Relaxed surfaces of Ti6CO2 (P-31m)

Miller indices refer to the conventional cell with roughly a = 5.2 Å, c = 4.8 Å. A slab's termination, or an adsorbate's site, needn't be the most stable one. Unless it was free, the lattice is the bulk crystal's, which may come from another functional.

A (0001) slab (2 C, 4 O and 12 Ti atoms), relaxed in r2SCAN:
18
Lattice="5.1845 0 0 -2.5923 4.4899 0 0 0 24.2643" pbc="T T F"
O 2.592 1.497 7.637
Ti 3.413 0.043 8.607
Ti 0.923 1.512 8.607
Ti 3.44 2.935 8.607
C 0 0 9.712
Ti 1.73 0 10.911
Ti -0.865 1.498 10.911
Ti 1.728 2.992 10.911
O 2.592 1.497 12.125
O 0 2.993 12.139
Ti 3.455 0 13.353
Ti 0.865 1.498 13.353
Ti -1.727 2.992 13.353
C 0 0 14.552
Ti -0.848 1.555 15.657
Ti 1.669 2.978 15.657
Ti -0.821 4.447 15.657
O 0 2.993 16.627

A (0001) slab with H added as an adsorbate (6 C, 1 H, 12 O and 36 Ti atoms), relaxed in r2SCAN with the first 30 atoms held:
55
Lattice="0 8.9799 0 -7.7768 4.4899 0 0 0 24.2643" pbc="T T F"
O -2.592 1.497 6.387
O -5.185 5.987 6.387
O 0 5.987 6.387
Ti -1.744 2.935 7.357
Ti -4.363 4.533 7.357
Ti -6.854 6.002 7.357
Ti -1.669 6.002 7.357
Ti -4.336 7.425 7.357
Ti -6.956 9.023 7.357
Ti -1.771 9.023 7.357
Ti -4.262 10.492 7.357
Ti -6.929 11.914 7.357
C 0 0 8.462
C -2.592 4.49 8.462
C -5.185 8.98 8.462
Ti -0.865 1.498 9.661
Ti -3.457 2.992 9.661
Ti -6.047 4.49 9.661
Ti -0.862 4.49 9.661
Ti -3.458 5.988 9.661
Ti -6.049 7.482 9.661
Ti -0.865 7.482 9.661
Ti -3.455 8.98 9.661
Ti -6.05 10.478 9.661
O -2.592 1.497 10.875
O -5.185 2.993 10.889
O 0 2.993 10.889
O -5.185 5.987 10.875
O 0 5.987 10.875
O -2.592 7.483 10.889
Ti -1.729 2.997 12.101
Ti -4.328 4.486 12.109
Ti -6.913 5.994 12.109
Ti -1.726 5.99 12.105
Ti -4.314 7.48 12.109
Ti -6.916 8.98 12.105
Ti -1.724 8.979 12.101
Ti -4.323 10.473 12.101
Ti -6.911 11.969 12.105
C -2.582 4.485 13.327
C -5.185 8.992 13.332
C -0.01 8.973 13.33
Ti -0.853 1.579 14.391
Ti -3.532 2.962 14.39
Ti -6.021 4.465 14.383
Ti -0.781 4.46 14.387
Ti -3.448 6.023 14.382
Ti -0.93 7.422 14.384
Ti -6.085 7.472 14.383
Ti -3.39 8.928 14.391
Ti -6.069 10.565 14.386
H -5.183 5.984 15.349
O -0.026 2.988 15.371
O -2.58 7.508 15.37
O -5.166 11.951 15.37

A (0001) slab with H added as an adsorbate (6 C, 1 H, 12 O and 36 Ti atoms), relaxed in r2SCAN with the first 30 atoms held:
55
Lattice="0 8.9799 0 -7.7768 4.4899 0 0 0 24.2643" pbc="T T F"
O -2.592 1.497 6.387
O -5.185 5.987 6.387
O 0 5.987 6.387
Ti -1.744 2.935 7.357
Ti -4.363 4.533 7.357
Ti -6.854 6.002 7.357
Ti -1.669 6.002 7.357
Ti -4.336 7.425 7.357
Ti -6.956 9.023 7.357
Ti -1.771 9.023 7.357
Ti -4.262 10.492 7.357
Ti -6.929 11.914 7.357
C 0 0 8.462
C -2.592 4.49 8.462
C -5.185 8.98 8.462
Ti -0.865 1.498 9.661
Ti -3.457 2.992 9.661
Ti -6.047 4.49 9.661
Ti -0.862 4.49 9.661
Ti -3.458 5.988 9.661
Ti -6.049 7.482 9.661
Ti -0.865 7.482 9.661
Ti -3.455 8.98 9.661
Ti -6.05 10.478 9.661
O -2.592 1.497 10.875
O -5.185 2.993 10.889
O 0 2.993 10.889
O -5.185 5.987 10.875
O 0 5.987 10.875
O -2.592 7.483 10.889
Ti -1.72 2.976 12.079
Ti -4.291 4.487 12.091
Ti -6.913 5.99 12.096
Ti -1.73 6.003 12.079
Ti -4.317 7.455 12.12
Ti -6.872 8.979 12.097
Ti -1.702 8.985 12.106
Ti -4.322 10.484 12.119
Ti -6.908 11.949 12.12
C -7.739 4.469 13.319
C -2.542 4.457 13.297
C -5.147 8.936 13.38
Ti -0.765 4.686 14.316
Ti -0.723 1.565 14.433
Ti -5.951 4.578 14.403
Ti -3.358 6.058 14.371
Ti -3.342 9.098 14.366
Ti -5.967 10.594 14.367
Ti -3.526 3.095 14.517
Ti -6.23 7.521 14.457
Ti -0.987 7.587 14.512
O -5.239 3.077 15.387
O -0.245 3.229 15.354
H -6.712 5.871 15.416
O -2.718 7.581 15.383
